Relaxed structures from a DFT study of La on Al's site in Al2O3 (R-3c)

They can include metastable forms, forms that only their symmetry keeps from distorting, and reference structures, such as a clean host or a free molecule. Many lattices were held, and may come from another functional. Learned potentials proposed many of the starting structures, and made any amorphous part.

A supercell with the defect (75 Al, 1 La and 114 O atoms, charge +2, net moment 2 μB), relaxed in HSE06:
190
Lattice="4.7596 10.9917 -4.3321 7.1393 -9.6178 -4.3321 -11.8989 -1.374 -4.3321" pbc="T T T"
Al 0.001 -0.001 -11.081
Al -0.008 -2.744 -10.588
Al -2.376 1.358 -10.589
Al 2.386 1.368 -10.59
O -3.11 -5.386 -9.75
O -0.914 -4.135 -9.764
O 1.659 -2.868 -9.762
O -0.726 -1.254 -9.753
O 4.045 -1.263 -9.753
O -3.303 -0.009 -9.752
O 1.466 0 -9.765
O 6.241 0.001 -9.774
O -0.713 1.276 -9.772
O 4.043 1.26 -9.75
O -3.103 2.853 -9.758
O -0.93 4.118 -9.757
O -3.098 -2.864 -9.744
O 1.657 2.834 -9.741
O -3.125 5.368 -9.744
Al -4.759 -5.504 -8.909
Al -0.001 -5.496 -8.915
Al -2.378 -1.375 -8.858
Al 2.387 -1.373 -8.947
Al 7.136 -1.38 -8.901
Al -4.761 2.74 -8.941
Al 4.756 2.745 -8.899
Al 0.005 2.754 -8.922
Al -2.422 6.858 -8.907
Al 2.403 -4.133 -8.453
Al 0.016 0.016 -8.46
Al -4.753 -8.247 -8.412
Al -2.377 -4.131 -8.435
Al -4.769 -0.013 -8.446
Al 4.775 0.007 -8.43
Al 9.521 -0.007 -8.397
Al -2.385 4.141 -8.447
Al 2.374 4.076 -8.422
Al -4.762 8.252 -8.407
O -3.836 -9.625 -7.594
O -6.408 -8.369 -7.595
O -1.664 -8.354 -7.574
O -4.036 -6.768 -7.582
O 0.723 -6.754 -7.569
O -6.231 -5.513 -7.601
O -1.456 -5.493 -7.567
O 3.323 -5.501 -7.59
O -4.046 -4.263 -7.604
O 0.765 -4.27 -7.606
O 5.505 -4.235 -7.566
O -1.571 -2.671 -7.634
O -6.433 -2.64 -7.593
O 3.13 -2.638 -7.601
O 7.876 -2.632 -7.582
O -3.891 -1.404 -7.621
O 0.96 -1.366 -7.626
O 5.691 -1.371 -7.595
O 10.443 -1.379 -7.589
O -6.411 -0.108 -7.577
O 3.127 -0.092 -7.599
O 7.872 -0.116 -7.591
O -1.641 -0.024 -7.647
O -4.054 1.504 -7.624
O 0.737 1.484 -7.574
O 5.498 1.487 -7.593
O 10.252 1.482 -7.595
O -6.241 2.743 -7.593
O 3.314 2.745 -7.577
O 8.069 2.733 -7.588
O -1.438 2.788 -7.603
O -4.042 4.013 -7.599
O 0.734 3.995 -7.57
O 5.487 4.011 -7.575
O -6.418 5.604 -7.595
O -1.662 5.604 -7.573
O 3.104 5.596 -7.576
O -3.839 6.871 -7.58
O -6.415 8.128 -7.586
O -1.658 8.134 -7.579
O -4.023 9.732 -7.574
O 0.911 6.831 -7.534
Al 0.075 -2.798 -6.868
Al -2.375 1.46 -6.881
Al -4.804 -2.796 -6.791
Al -4.771 5.499 -6.756
Al -7.131 -6.887 -6.747
Al -2.394 -6.876 -6.736
Al 2.368 -6.839 -6.715
Al 4.78 -2.737 -6.744
Al 9.524 -2.748 -6.735
Al -7.158 1.369 -6.734
Al 2.397 1.393 -6.741
Al 7.144 1.364 -6.743
Al -0.02 5.465 -6.724
Al 4.753 5.471 -6.723
Al -2.381 9.617 -6.733
Al -4.78 -5.503 -6.262
Al -0.015 -5.507 -6.251
Al -7.128 -1.364 -6.26
Al 7.153 -1.374 -6.252
Al 2.45 -1.307 -6.329
Al 0.021 2.731 -6.257
Al 4.774 2.747 -6.258
Al -9.525 2.757 -6.251
Al -4.844 2.762 -6.321
Al -2.372 6.867 -6.261
Al 2.373 -9.579 -6.217
Al 4.763 -5.493 -6.228
Al 2.342 6.837 -6.232
Al 7.141 6.862 -6.225
La -2.333 -1.327 -5.734
O 1.581 -2.777 -5.552
O 6.401 -8.157 -5.452
O -3.134 2.727 -5.538
O 4.037 -9.734 -5.436
O 1.645 -8.114 -5.394
O -0.925 -6.873 -5.405
O 3.838 -6.862 -5.404
O -3.126 -5.681 -5.408
O 1.649 -5.594 -5.41
O 6.413 -5.622 -5.416
O -5.596 -4.047 -5.441
O -0.722 -3.985 -5.404
O 4.022 -4.009 -5.416
O -3.483 -3.092 -5.403
O 6.214 -2.753 -5.423
O -8.06 -2.739 -5.413
O -0.155 -1.584 -5.36
O -10.229 -1.488 -5.389
O -5.444 -1.464 -5.425
O 4.045 -1.482 -5.431
O -7.866 0.113 -5.405
O 1.737 0.138 -5.413
O 6.403 0.111 -5.435
O -3.305 0.642 -5.369
O -0.923 1.324 -5.407
O -10.443 1.368 -5.413
O -5.739 1.419 -5.407
O 3.865 1.388 -5.41
O -7.891 2.645 -5.406
O 1.66 2.631 -5.403
O 6.413 2.633 -5.431
O -5.493 4.234 -5.433
O -0.733 4.208 -5.406
O 4.027 4.235 -5.417
O -3.294 5.483 -5.417
O 1.449 5.474 -5.396
O 6.204 5.493 -5.418
O -0.732 6.741 -5.403
O 4.019 6.771 -5.448
O 6.419 8.348 -5.405
O 1.647 8.353 -5.432
O 3.832 9.607 -5.428
Al 4.765 -8.244 -4.565
Al -9.516 0 -4.563
Al 4.771 -0.002 -4.58
Al 2.383 4.119 -4.562
Al 4.763 8.235 -4.565
Al -2.397 -4.259 -4.546
Al 2.43 -4.185 -4.514
Al -4.893 0.075 -4.509
Al 0.171 0.061 -4.509
Al -2.344 4.185 -4.521
Al 2.378 -6.896 -4.074
Al -4.807 -2.826 -4.098
Al 4.76 -2.753 -4.1
Al -7.185 1.411 -4.084
Al 2.447 1.396 -4.088
Al 0.024 5.5 -4.076
Al 4.748 5.494 -4.09
Al 0.001 -2.8 -3.954
Al -2.335 1.395 -3.962
O -3.971 -1.253 -3.378
O -1.463 -0.086 -3.36
O 3.105 -2.874 -3.255
O -1.693 -2.818 -3.331
O 3.103 5.386 -3.256
O 3.106 -5.405 -3.237
O 0.94 -4.138 -3.248
O 0.768 -1.276 -3.177
O -6.226 0.024 -3.231
O 3.315 0.003 -3.242
O -4.031 1.29 -3.18
O 0.759 1.256 -3.232
O -1.638 2.869 -3.249
O 3.111 2.87 -3.24
O 0.924 4.115 -3.24
Al -2.4 -1.387 -2.357
Al 2.424 -1.379 -2.379
Al 0.026 2.751 -2.383
Al 0.046 -0.028 -1.872
